Relaxed structures from a DFT study of C at the (11-24)[1-100] symmetric tilt grain boundary in hcp Ru

They can include metastable forms and reference structures, such as a clean host or a free molecule. Learned potentials proposed many of the starting structures, and made any amorphous part.

A bicrystal and its third vector (CRu120), relaxed in r2SCAN:
121
Lattice="4.6836 -6.8859 -0.0002 4.6836 6.8859 -0.0001 -0.0008 0.0004 25.8356" pbc="T T T"
Ru 4.287 -2.732 0.001
Ru 2.736 0.712 0
Ru 7.422 0.711 0
Ru 4.292 4.155 0
Ru 5.075 -5.184 1.162
Ru 1.949 -1.739 1.163
Ru 6.63 -1.74 1.162
Ru 5.072 1.703 1.162
Ru 4.276 -0.721 1.778
Ru 2.748 2.724 1.778
Ru 7.43 2.721 1.776
Ru 4.274 6.165 1.78
Ru 5.041 -3.058 2.619
Ru 1.983 0.388 2.618
Ru 6.665 0.385 2.619
Ru 5.042 3.829 2.616
Ru 4.252 -5.435 3.555
Ru 2.769 -1.996 3.558
Ru 7.454 -1.995 3.558
Ru 4.254 1.446 3.56
Ru 5.071 -0.934 4.336
Ru 1.951 2.511 4.332
Ru 6.634 2.51 4.335
Ru 5.07 5.952 4.34
Ru 4.298 -3.319 5.19
Ru 2.721 0.125 5.187
Ru 7.408 0.123 5.191
Ru 4.301 3.567 5.193
Ru 5.079 -5.694 6.009
Ru 1.946 -2.251 6.009
Ru 6.627 -2.251 6.009
Ru 5.077 1.194 6.009
Ru 4.292 -1.195 6.876
Ru 2.734 2.247 6.866
Ru 7.417 2.243 6.877
Ru 4.286 5.688 6.875
Ru 5.065 -3.574 7.692
Ru 1.963 -0.131 7.698
Ru 6.64 -0.126 7.697
Ru 5.07 3.311 7.692
Ru 4.29 -5.957 8.55
Ru 2.735 -2.502 8.525
Ru 7.405 -2.513 8.548
Ru 4.292 0.925 8.552
Ru 5.106 -1.443 9.343
Ru 1.908 1.982 9.311
Ru 6.607 2 9.335
Ru 5.108 5.438 9.325
Ru 4.32 3.074 10.218
Ru 4.33 -3.837 10.269
Ru 2.701 -0.411 10.272
Ru 7.384 -0.384 10.272
Ru 5.099 -6.177 11.095
Ru 1.934 -2.741 11.081
Ru 6.619 -2.729 11.104
Ru 5.099 0.664 11.104
Ru 2.705 1.75 11.725
Ru 4.293 5.177 11.732
Ru 4.273 -1.755 11.755
Ru 7.451 1.731 11.752
Ru 5.096 -4.192 12.918
Ru 6.669 -0.751 12.918
Ru 1.915 -0.745 12.918
C 4.338 1.093 12.918
Ru 5.147 2.87 12.919
Ru 4.277 -1.753 14.081
Ru 7.454 1.732 14.084
Ru 2.707 1.753 14.111
Ru 4.296 5.179 14.104
Ru 5.101 -6.176 14.741
Ru 6.622 -2.727 14.732
Ru 5.101 0.666 14.732
Ru 1.937 -2.739 14.754
Ru 4.333 -3.835 15.567
Ru 2.704 -0.409 15.564
Ru 7.386 -0.382 15.563
Ru 4.322 3.076 15.619
Ru 5.109 -1.442 16.493
Ru 1.911 1.984 16.525
Ru 6.61 2.002 16.501
Ru 5.111 5.44 16.511
Ru 4.293 -5.955 17.286
Ru 2.739 -2.5 17.31
Ru 7.408 -2.511 17.287
Ru 4.295 0.926 17.284
Ru 5.068 -3.572 18.143
Ru 1.966 -0.129 18.138
Ru 6.643 -0.124 18.138
Ru 5.073 3.312 18.144
Ru 4.296 -1.193 18.96
Ru 2.738 2.249 18.97
Ru 7.42 2.245 18.959
Ru 4.289 5.689 18.961
Ru 5.082 -5.693 19.827
Ru 1.95 -2.25 19.827
Ru 6.63 -2.25 19.826
Ru 5.08 1.195 19.827
Ru 4.301 -3.318 20.646
Ru 2.725 0.126 20.649
Ru 7.411 0.125 20.645
Ru 4.305 3.568 20.643
Ru 5.074 -0.933 21.5
Ru 1.954 2.513 21.503
Ru 6.637 2.512 21.501
Ru 5.073 5.954 21.496
Ru 4.255 -5.434 22.282
Ru 2.773 -1.995 22.278
Ru 7.457 -1.994 22.277
Ru 4.257 1.447 22.276
Ru 5.044 -3.056 23.217
Ru 1.985 0.389 23.218
Ru 6.668 0.386 23.217
Ru 5.045 3.831 23.22
Ru 4.278 -0.719 24.058
Ru 2.751 2.724 24.058
Ru 7.433 2.722 24.059
Ru 4.277 6.167 24.056
Ru 5.079 -5.183 24.673
Ru 1.953 -1.738 24.674
Ru 6.635 -1.739 24.674
Ru 5.077 1.705 24.673

A bicrystal and its third vector (CRu60), relaxed in r2SCAN:
61
Lattice="4.6836 0 0 0 6.8859 0.0001 0.0001 0.0004 25.8912" pbc="T T T"
Ru 2.733 0.715 0.001
Ru 4.286 4.157 0.001
Ru 0.389 1.704 1.164
Ru 1.946 5.149 1.162
Ru 2.744 2.726 1.775
Ru 4.274 6.168 1.778
Ru 1.981 0.389 2.62
Ru 0.355 3.831 2.618
Ru 4.251 1.456 3.553
Ru 2.769 4.897 3.556
Ru 1.949 2.517 4.332
Ru 0.386 5.955 4.341
Ru 2.722 0.129 5.186
Ru 4.298 3.57 5.192
Ru 0.394 1.195 6.011
Ru 1.944 4.637 6.011
Ru 2.73 2.25 6.866
Ru 4.291 5.697 6.87
Ru 0.386 3.314 7.688
Ru 1.96 6.762 7.701
Ru 2.727 4.391 8.522
Ru 4.29 0.93 8.554
Ru 1.917 1.995 9.32
Ru 0.419 5.45 9.342
Ru 4.324 3.08 10.208
Ru 2.7 6.493 10.272
Ru 0.422 0.661 11.109
Ru 1.934 4.15 11.076
Ru 2.743 1.756 11.752
Ru 4.274 5.132 11.759
C 4.376 1.083 12.946
Ru 0.497 2.854 12.946
Ru 1.949 6.102 12.946
Ru 2.743 1.757 14.14
Ru 4.274 5.132 14.133
Ru 0.422 0.662 14.783
Ru 1.935 4.15 14.816
Ru 2.7 6.493 15.621
Ru 4.324 3.08 15.685
Ru 1.917 1.995 16.572
Ru 0.419 5.45 16.55
Ru 4.29 0.93 17.338
Ru 2.728 4.391 17.37
Ru 0.386 3.314 18.204
Ru 1.961 6.762 18.191
Ru 2.73 2.251 19.027
Ru 4.291 5.697 19.022
Ru 0.395 1.195 19.881
Ru 1.945 4.637 19.881
Ru 2.722 0.129 20.706
Ru 4.298 3.571 20.7
Ru 1.95 2.517 21.56
Ru 0.386 5.955 21.552
Ru 4.252 1.456 22.339
Ru 2.77 4.897 22.336
Ru 1.981 0.389 23.272
Ru 0.356 3.831 23.275
Ru 2.745 2.726 24.117
Ru 4.275 6.169 24.114
Ru 0.39 1.704 24.729
Ru 1.947 5.149 24.73
